Relaxed structures: FeIrO4

One point defect at a time was put into FeIrO4: O vacancy (next to 1 Fe and 2 Ir); Fe vacancy; Ir vacancy. The perfect cell has 24 atoms. Its lattice was held, and the atoms relaxed.

A neutral O vacancy (next to 1 Fe and 2 Ir) in FeIrO4 (I41md), 24-atom cell, spin-polarized, relaxed in PBEsol:
23
Lattice="0 0 5.9979 -6.189 0 0 0 -6.189 0" pbc="T T T"
O -4.979 -3.114 1.353
Fe -3.094 -3.073 1.427
O -1.21 -3.114 1.353
O -4.283 -6.13 1.545
O -1.906 -6.13 1.545
Ir 0 -6.062 1.574
O -3.094 -4.282 2.874
Ir 0 -3.296 2.859
O -3.094 -1.872 2.882
Fe -3.094 -6.162 2.962
O 0 -1.15 3.048
O -4.312 -6.154 4.406
O -1.877 -6.154 4.406
O -5.013 -3.191 4.428
O -1.176 -3.191 4.428
Ir -3.094 -3.084 4.417
Fe 0 -0.07 4.481
O 0 -4.968 5.937
Fe 0 -3.093 5.903
O 0 -1.222 5.907
Ir -3.094 -6.162 5.966
O -3.094 -4.256 5.981
O -3.094 -1.895 5.984

A neutral O vacancy (next to 1 Fe and 2 Ir) in FeIrO4 (I41md), 24-atom cell, spin-polarized, relaxed in r2SCAN:
23
Lattice="0 0 6.0316 -6.2105 0 0 0 -6.2105 0" pbc="T T T"
O -4.982 -3.124 1.359
Fe -3.105 -3.083 1.426
O -1.229 -3.124 1.359
O -4.341 -6.156 1.507
O -1.869 -6.156 1.507
Ir 0 -6.055 1.589
O -3.105 -4.267 2.855
Ir 0 -3.305 2.862
O -3.105 -1.905 2.876
Fe -3.105 -6.188 3.014
O 0 -1.175 3.039
O -5.017 -3.208 4.432
O -1.193 -3.208 4.432
Ir -3.105 -3.095 4.428
O -4.344 -6.137 4.473
O -1.867 -6.137 4.473
Fe 0 -0.094 4.567
Fe 0 -3.109 5.94
Ir -3.105 -6.176 6.007
O 0 -4.942 6.014
O -3.105 -4.27 6.008
O -3.105 -1.888 6.003
O 0 -1.327 5.974

A neutral Fe vacancy in FeIrO4 (I41md), 24-atom cell, spin-polarized, relaxed in PBEsol:
23
Lattice="0 0 5.9979 -6.189 0 0 0 -6.189 0" pbc="T T T"
O 0 -4.859 0.09
O 0 -1.33 0.09
O -4.951 -3.095 1.422
Fe -3.094 -3.095 1.45
O -1.238 -3.095 1.422
Ir 0 0 1.438
O -4.269 0 1.477
O -1.92 0 1.477
O 0 -4.943 2.869
O -3.094 -4.289 2.891
Ir 0 -3.095 2.937
O -3.094 -1.9 2.891
O 0 -1.246 2.869
Fe -3.094 0 2.987
O -4.235 0 4.34
O -1.954 0 4.34
Ir -3.094 -3.095 4.432
O -5.003 -3.095 4.481
O -1.186 -3.095 4.481
Ir -3.094 0 5.889
O -3.094 -4.279 5.98
Fe 0 -3.095 5.982
O -3.094 -1.91 5.98

A neutral Fe vacancy in FeIrO4 (I41md), 24-atom cell, spin-polarized, relaxed in r2SCAN:
23
Lattice="0 0 6.0316 -6.2105 0 0 0 -6.2105 0" pbc="T T T"
O 0 -4.918 0.051
Fe 0 -3.105 0.056
O 0 -1.292 0.051
Ir 0 0 1.44
O -4.935 -3.105 1.476
Fe -3.105 -3.105 1.504
O -1.276 -3.105 1.476
O -4.282 0 1.473
O -1.929 0 1.473
O 0 -4.932 2.839
O 0 -1.279 2.839
O -3.105 -4.371 2.972
Ir 0 -3.105 2.98
O -3.105 -1.839 2.972
Fe -3.105 0 3.058
Ir -3.105 -3.105 4.447
O -4.28 0 4.354
O -1.93 0 4.354
O -5.006 -3.105 4.481
O -1.205 -3.105 4.481
Ir -3.105 0 5.906
O -3.105 -4.326 5.952
O -3.105 -1.885 5.952

A neutral Ir vacancy in FeIrO4 (I41md), 24-atom cell, spin-polarized, relaxed in PBEsol:
23
Lattice="0 0 5.9979 -6.189 0 0 0 -6.189 0" pbc="T T T"
O -3.094 -4.277 0.013
O -3.094 -1.912 0.013
Ir -3.094 0 0.016
O -4.98 -3.095 1.398
O -1.209 -3.095 1.398
Fe -3.094 -3.095 1.466
O -4.243 0 1.558
O -1.946 0 1.558
O -3.094 -4.282 2.893
Ir 0 -3.095 2.92
O -3.094 -1.907 2.893
Fe -3.094 0 2.903
O 0 -4.942 3.086
O 0 -1.247 3.086
Ir -3.094 -3.095 4.446
O -4.287 0 4.422
O -1.902 0 4.422
O -4.984 -3.095 4.457
O -1.205 -3.095 4.457
Fe 0 0 4.472
O 0 -4.873 5.718
O 0 -1.316 5.718
Fe 0 -3.095 5.91

A neutral Ir vacancy in FeIrO4 (I41md), 24-atom cell, spin-polarized, relaxed in r2SCAN:
23
Lattice="0 0 6.0316 -6.2105 0 0 0 -6.2105 0" pbc="T T T"
O -3.105 -4.302 0.009
O -3.105 -1.908 0.009
Ir -3.105 0 0.007
O -4.991 -3.105 1.397
O -1.22 -3.105 1.397
Fe -3.105 -3.105 1.475
O -4.27 0 1.573
O -1.94 0 1.573
O -3.105 -4.297 2.907
Ir 0 -3.105 2.928
O -3.105 -1.914 2.907
Fe -3.105 0 2.882
O 0 -4.946 3.115
O 0 -1.265 3.115
O -4.308 0 4.446
O -1.902 0 4.446
O -5.002 -3.105 4.48
Ir -3.105 -3.105 4.477
O -1.208 -3.105 4.48
Fe 0 0 4.518
O 0 -4.918 5.774
O 0 -1.293 5.774
Fe 0 -3.105 5.923
